Relaxed structures from a DFT study of the aqueous equilibrium [CaF(H2O)7]⁺ ⇌ [CaF(OH)(H2O)5] + H2O + H⁺

They can include metastable forms and fragments. Learned potentials proposed many of the starting structures.

A dissolved species (1 Ca, 1 F, 12 H and 6 O atoms, charge +1, singlet), relaxed in B3LYP-D4 in a continuum of water:
20
pbc="F F F"
Ca 0.336 -0.193 0.115
F 1.861 -1.459 0.948
O 0.428 1.403 2.003
O 1.726 1.72 -0.529
O 1.055 -0.516 -2.22
O -1.259 -0.937 1.882
O -1.042 -1.988 -0.87
O -1.567 1.144 -0.607
H 1.222 1.884 2.281
H 0.019 1.085 2.822
H 1.964 2.462 0.047
H 2.213 1.868 -1.354
H 0.945 -1.352 -2.699
H 1.869 -0.127 -2.578
H -1.083 -1.779 2.33
H -2.207 -0.961 1.676
H -0.811 -2.522 -1.646
H -1.518 -2.591 -0.279
H -1.757 2.061 -0.355
H -2.396 0.797 -0.968

A dissolved species (1 Ca, 1 F, 14 H and 7 O atoms, charge +1, singlet), relaxed in B3LYP-D4 in a continuum of water:
23
pbc="F F F"
Ca -0.011 -0.035 0.007
F 0.27 -0.437 2.364
O -0.372 1.836 -1.455
O 0.29 -2.404 0.678
O -2.345 -0.394 0.619
O 2.212 0.652 1.024
O -0.688 1.865 1.583
O 1.762 -0.495 -1.616
O -1.052 -1.148 -1.945
H 0.393 -2.022 1.581
H -1.383 -2.054 -1.85
H -3.016 -0.663 -0.027
H 2.69 -0.572 -1.348
H -0.386 1.214 2.256
H 1.784 0.339 1.854
H -0.638 2.726 -1.18
H 1.111 -2.886 0.496
H -0.051 1.926 -2.365
H -2.807 0.182 1.247
H 2.426 1.585 1.177
H -1.731 -0.687 -2.461
H 1.637 -1.153 -2.317
H -0.095 2.626 1.678

A dissolved species (1 Ca, 1 F, 10 H and 5 O atoms, charge +1, singlet), relaxed in B3LYP-D4 in a continuum of water:
17
pbc="F F F"
Ca 0.141 0.475 0.156
F 0.702 2.42 0.833
O 1.718 0.282 -1.645
O -1.486 1.296 -1.383
O -0.524 -1.73 -0.582
O 1.683 -0.657 1.582
O -1.605 0.093 1.773
H 2.667 0.103 -1.555
H 1.611 0.672 -2.526
H -2.071 0.775 -1.954
H -1.71 2.224 -1.553
H -1.234 -2.275 -0.209
H -0.149 -2.251 -1.308
H 1.813 -1.614 1.663
H 2.301 -0.253 2.21
H -1.428 -0.167 2.691
H -2.428 0.606 1.807

A dissolved species (1 Ca, 1 F, 12 H and 6 O atoms, charge +1, singlet), relaxed in B3LYP-D4 in a continuum of water:
20
pbc="F F F"
Ca 0.237 -0.155 0.061
F 1.859 -1.206 1.147
O -0.832 -2.286 -0.221
O 1.066 2.069 0.456
O -0.122 -0.509 2.587
O -1.867 0.947 0.606
O -0.863 0.311 -2.064
O 1.926 -0.267 -1.674
H -1.632 -2.447 -0.744
H -0.759 -3.041 0.383
H 2.007 2.299 0.489
H 0.628 2.693 1.056
H -0.001 0.225 3.208
H 0.784 -0.865 2.405
H -2.358 0.77 1.423
H -2.527 1.261 -0.03
H -1.82 0.408 -2.182
H -0.522 0.035 -2.928
H 1.946 0.24 -2.5
H 2.85 -0.481 -1.477

A dissolved species with 12 outer waters (1 Ca, 1 F, 38 H and 19 O atoms, charge +1, singlet), relaxed in B3LYP-D4 in a continuum of water:
59
pbc="F F F"
Ca 0.18 -0.293 0.274
F 0.119 -0.906 2.585
O 0.09 1.747 -1.323
O 0.682 -2.736 0.182
O -2.111 -1.036 0.674
O 2.113 0.688 1.329
O -1.078 1.63 1.353
O 2.258 -0.367 -1.333
O -0.77 -1.032 -1.994
H 0.659 -3.146 1.08
H -0.92 -2.003 -2.013
H -2.741 -1.564 0.133
H 2.892 0.355 -1.132
H -1.53 1.296 2.157
H 2.12 0.909 2.282
H -0.84 2.058 -1.362
H 1.573 -2.941 -0.193
H 0.321 1.475 -2.234
H -2.544 -0.85 1.522
H 2.849 1.161 0.891
H -1.66 -0.639 -2.163
H 1.965 -0.191 -2.252
H -0.526 2.403 1.635
O 0.565 3.722 1.979
H 1.036 3.831 1.118
H 0.11 4.565 2.127
O -3.69 -2.459 -1.093
H -3.661 -1.664 -1.664
H -2.91 -2.991 -1.354
O 1.781 3.687 -0.503
H 1.732 4.469 -1.073
H 1.13 3.035 -0.875
O 0.504 -3.453 2.824
H -0.33 -3.893 3.043
H 0.308 -2.477 2.863
O -3.277 0.061 -2.332
H -3.146 0.871 -1.782
H -3.501 0.376 -3.22
O -1.197 -3.731 -1.516
H -0.493 -3.531 -0.847
H -0.851 -4.445 -2.071
O -2.6 2.225 -0.794
H -2.196 2.063 0.098
H -3.062 3.074 -0.738
O 0.866 0.294 -3.623
H 0.868 0.178 -4.584
H 0.194 -0.332 -3.251
O 3.783 1.839 -0.522
H 4.707 2.129 -0.533
H 3.224 2.65 -0.594
O -2.184 0.034 3.346
H -1.299 -0.4 3.227
H -2.301 0.161 4.299
O 1.545 0.739 4.05
H 0.981 1.494 4.277
H 0.942 0.095 3.595
O 3.164 -2.899 -0.965
H 2.959 -1.959 -1.203
H 3.198 -3.375 -1.808

A dissolved species with 12 outer waters (1 Ca, 1 F, 36 H and 18 O atoms, charge +1, singlet), relaxed in B3LYP-D4 in a continuum of water:
56
pbc="F F F"
Ca 0.006 -0.317 -0.45
F 1.955 -1.067 0.511
O -0.477 -2.751 -0.353
O 0.924 1.904 -0.343
O -0.715 -0.688 1.935
O -1.943 1.227 -0.055
O -1.608 -0.763 -2.283
O 1.365 -0.294 -2.457
H -1.461 -2.851 -0.357
H -0.148 -3.119 0.493
H 1.892 2.053 -0.237
H 0.475 2.504 0.292
H -0.394 0.036 2.529
H -0.274 -1.5 2.256
H -2.638 0.731 0.428
H -1.664 1.959 0.547
H -2.034 0.062 -2.614
H -1.18 -1.196 -3.056
H 1.088 -0.908 -3.171
H 2.323 -0.423 -2.306
O 3.666 2.072 -0.007
H 3.914 1.247 -0.491
H 4.214 2.781 -0.377
O -2.679 1.753 -2.63
H -2.512 1.72 -1.657
H -3.642 1.816 -2.722
O 0.459 -4.183 -2.503
H 0.118 -3.729 -1.693
H -0.11 -4.959 -2.617
O -3.376 -0.675 1.401
H -3.994 -0.592 2.142
H -2.473 -0.764 1.795
O 0.392 1.379 3.338
H 1.325 1.196 3.037
H 0.418 1.416 4.306
O 2.788 0.693 2.33
H 3.178 1.359 1.73
H 2.481 -0.009 1.704
O 0.023 -2.05 -4.104
H -0.033 -2.227 -5.055
H 0.171 -2.923 -3.656
O -0.725 3.084 1.511
H -0.37 2.613 2.3
H -0.946 4.003 1.786
O 0.943 -2.96 2.033
H 1.51 -3.533 2.569
H 1.537 -2.344 1.538
O -3.178 -2.476 -0.723
H -3.383 -1.899 0.046
H -2.808 -1.855 -1.39
O 3.841 -0.408 -1.159
H 4.611 -0.996 -1.181
H 3.224 -0.777 -0.472
O -1.391 5.681 2.177
H -2.045 5.736 2.892
H -0.641 6.209 2.495

A dissolved species (1 Ca, 1 F, 13 H and 7 O atoms, singlet), relaxed in B3LYP-D4 in a continuum of water:
22
pbc="F F F"
Ca -0.107 0.142 0.012
F -1.112 2.007 0.839
O -2.532 -0.161 0.887
O 1.064 1.428 -1.708
O 1.376 1.616 1.498
O 0.081 -1.079 2.125
O -1.677 0.144 -2.064
O -0.276 -1.868 -1.263
O 2.062 -1.165 -0.428
H -2.64 -0.58 1.754
H 2.414 -1.687 0.308
H -0.721 -2.667 -0.949
H 0.96 -1.311 2.464
H 2.043 2.179 1.078
H 0.623 2.178 -2.136
H -1.327 0.527 -2.882
H -0.459 -1.871 2.267
H 1.97 1.73 -1.543
H 0.536 2.132 1.461
H -1.255 -0.769 -1.989
H -2.327 0.785 1.079
H 1.304 -1.71 -0.81

A dissolved species (1 Ca, 1 F, 9 H and 5 O atoms, singlet), relaxed in B3LYP-D4 in a continuum of water:
16
pbc="F F F"
Ca 0.219 0.393 0.521
F 1.048 1.722 1.968
O -1.088 -1.156 -0.989
O 1.973 -1.23 0.464
O -1.383 1.417 -0.819
O 1.108 1.548 -1.509
O -1.142 -0.68 2.165
H -0.739 -1.489 -1.83
H -1.474 -0.255 -1.185
H 2.044 -1.963 -0.168
H 2.864 -1.114 0.828
H -2.114 2.039 -0.714
H 1.352 1.071 -2.316
H 0.123 1.716 -1.571
H -1.096 -0.553 3.125
H -1.694 -1.465 2.03

A dissolved species (1 Ca, 1 F, 7 H and 4 O atoms, singlet), relaxed in B3LYP-D4 in a continuum of water:
13
pbc="F F F"
Ca 0.231 0.001 -0.562
F -0.473 -0.315 -2.557
O -1.368 -0.178 1.213
O -0.492 2.306 -0.56
O 2.304 0.455 -0.143
O 0.494 -2.36 -0.127
H -1.871 0.548 1.614
H -1.52 -0.949 1.781
H -1.368 2.617 -0.835
H -0.154 2.99 0.04
H 3.248 0.648 -0.152
H 1.171 -2.729 0.463
H -0.201 -3.034 -0.174

A dissolved species (1 Ca, 1 F, 9 H and 5 O atoms, singlet), relaxed in B3LYP-D4 in a continuum of water:
16
pbc="F F F"
Ca -0.303 0.22 0.462
F 0.605 2.097 1.192
O -2.055 -0.375 1.591
O 1.604 1.118 -0.993
O 1.369 -0.988 1.734
O -1.59 1.417 -1.21
O -0.238 -1.708 -1.001
H -2.815 -0.571 2.149
H 2.483 0.713 -0.95
H 1.56 1.74 -0.226
H 1.624 -1.908 1.564
H 2.168 -0.562 2.082
H -1.207 1.722 -2.048
H -2.51 1.191 -1.418
H 0.279 -1.779 -1.818
H -0.975 -2.328 -1.11

A dissolved species (1 Ca, 1 F, 11 H and 6 O atoms, singlet), relaxed in B3LYP-D4 in a continuum of water:
19
pbc="F F F"
Ca 0.059 -0.013 -0.332
F -0.158 0.096 -2.531
O -0.551 -2.321 -0.636
O 0.758 -1.09 1.881
O -0.414 1.171 1.699
O -2.327 0.581 0.096
O 0.423 2.297 -1.357
O 2.448 -0.105 -0.514
H -0.115 2.05 1.97
H 2.949 0.088 -1.322
H -0.667 -2.978 0.067
H 0.216 -1.775 2.301
H -1.844 0.95 0.899
H -0.276 2.962 -1.267
H -2.967 -0.064 0.432
H -1.042 -2.666 -1.398
H 0.338 -0.208 2.132
H 0.161 1.731 -2.125
H 3.008 -0.706 0.002

A dissolved species (1 Ca, 1 F, 11 H and 6 O atoms, singlet), relaxed in B3LYP-D4 in a continuum of water:
19
pbc="F F F"
Ca 0.025 -0.103 -0.286
F 1.166 -1.407 1.26
O -1.266 1.962 -0.308
O 0.292 -2.643 -0.801
O -2.157 -1.033 0.223
O -0.006 0.189 -2.499
O -0.1 0.609 2.229
O 2.092 1.178 -0.236
H 0.795 -2.515 0.041
H -1.343 2.564 0.448
H -1.315 2.528 -1.094
H 0.948 -2.907 -1.463
H -2.815 -0.564 0.759
H -2.285 -1.972 0.426
H 0.257 -0.418 -3.203
H 0.502 -0.175 2.22
H 0.445 1.352 2.529
H 2.521 1.436 0.595
H 2.246 1.919 -0.843

A dissolved species with 12 outer waters (1 Ca, 1 F, 35 H and 18 O atoms, singlet), relaxed in B3LYP-D4 in a continuum of water:
55
pbc="F F F"
Ca -0.434 0.535 -0.062
F 1.615 -0.229 0.59
O -2.275 2.188 0.03
O -0.607 -1.742 -1.069
O -2.033 -0.815 1.217
O -0.615 0.936 -2.356
O -0.458 1.464 2.324
O 0.916 2.689 -0.265
H -0.253 -2.496 -0.54
H -1.992 3.03 0.428
H -2.569 2.399 -0.889
H -0.215 -1.814 -1.973
H -2.533 -0.376 1.937
H -2.681 -1.302 0.668
H -0.43 0.188 -2.944
H 0.26 1.064 2.855
H -0.334 2.437 2.314
H 1.847 2.53 0.014
H 0.955 2.944 -1.222
O -2.939 0.812 3.284
H -2.027 1.134 3.081
H -2.878 0.42 4.168
O -0.539 4.092 1.501
H -0.199 4.951 1.791
H 0.084 3.765 0.804
O 0.144 -2.921 3.118
H 0.61 -2.053 3.211
H 0.594 -3.515 3.737
O 3.037 -2.088 -2.91
H 3.454 -2.878 -3.286
H 2.958 -2.272 -1.935
O 0.436 -1.691 -3.597
H 1.399 -1.87 -3.433
H 0.137 -2.403 -4.181
O -3.313 -2.11 -0.925
H -3.509 -3.055 -0.841
H -2.346 -2.065 -1.125
O 1.383 -0.453 3.179
H 1.592 -0.403 2.209
H 2.235 -0.399 3.638
O 3.375 1.733 0.564
H 3.613 1.956 1.476
H 2.809 0.924 0.633
O 0.81 2.982 -2.956
H 0.223 2.15 -2.806
H 0.21 3.671 -3.276
O -2.826 2.239 -2.648
H -2.621 3.045 -3.145
H -1.959 1.697 -2.638
O 2.758 -2.458 -0.24
H 2.381 -1.594 0.062
H 2.034 -3.088 -0.041
O 0.393 -3.747 0.532
H 0.288 -3.494 1.487
H 0.042 -4.647 0.453

A dissolved species with 12 outer waters (1 Ca, 1 F, 37 H and 19 O atoms, singlet), relaxed in B3LYP-D4 in a continuum of water:
58
pbc="F F F"
Ca -0.124 -0.149 -0.467
F -0.223 2.154 -0.44
O -2.231 0.055 0.789
O 1.047 0.22 -2.689
O 2.3 0.41 0.169
O 0.377 -1.051 1.797
O -1.946 -0.119 -2.159
O 0.064 -2.375 -1.078
O 2.653 -2.854 -0.997
H -2.316 -0.127 1.752
H 2.901 -2.677 -0.069
H -0.15 -2.512 -2.012
H 1.282 -1.425 1.873
H 2.911 0.484 -0.587
H 0.965 1.165 -2.936
H -2.206 0.766 -2.509
H -0.229 -1.735 2.174
H 2.011 0.015 -2.629
H 2.269 1.285 0.623
H -1.628 -0.609 -2.947
H -2.547 0.982 0.689
H 1.651 -2.695 -1.022
O -1.708 -3.724 0.225
H -0.988 -3.216 -0.307
H -1.528 -4.664 0.077
O 3.581 -0.59 -2.144
H 3.319 -1.482 -1.78
H 4.27 -0.751 -2.805
O -2.492 2.405 -3.192
H -1.548 2.688 -3.221
H -2.77 2.353 -4.119
O -1.851 3.035 3.227
H -1.142 2.359 3.318
H -1.414 3.88 3.415
O -2.596 2.813 0.544
H -1.713 2.693 0.12
H -2.38 2.967 1.492
O -0.508 -1.43 -4.195
H 0.167 -0.834 -3.786
H -0.611 -1.116 -5.106
O 0.21 2.868 -2.881
H 0.682 3.707 -2.989
H 0.096 2.73 -1.901
O -2.43 -0.446 3.541
H -1.634 0.075 3.753
H -2.102 -1.361 3.404
O 1.51 2.713 1.485
H 1.105 2.25 2.248
H 0.819 2.645 0.782
O 3.044 -1.747 1.616
H 2.992 -0.873 1.158
H 3.705 -1.65 2.318
O 0.143 1.091 3.43
H 0.284 0.292 2.856
H 0.653 0.935 4.239
O -1.405 -2.907 2.739
H -1.557 -3.298 1.829
H -1.032 -3.617 3.282
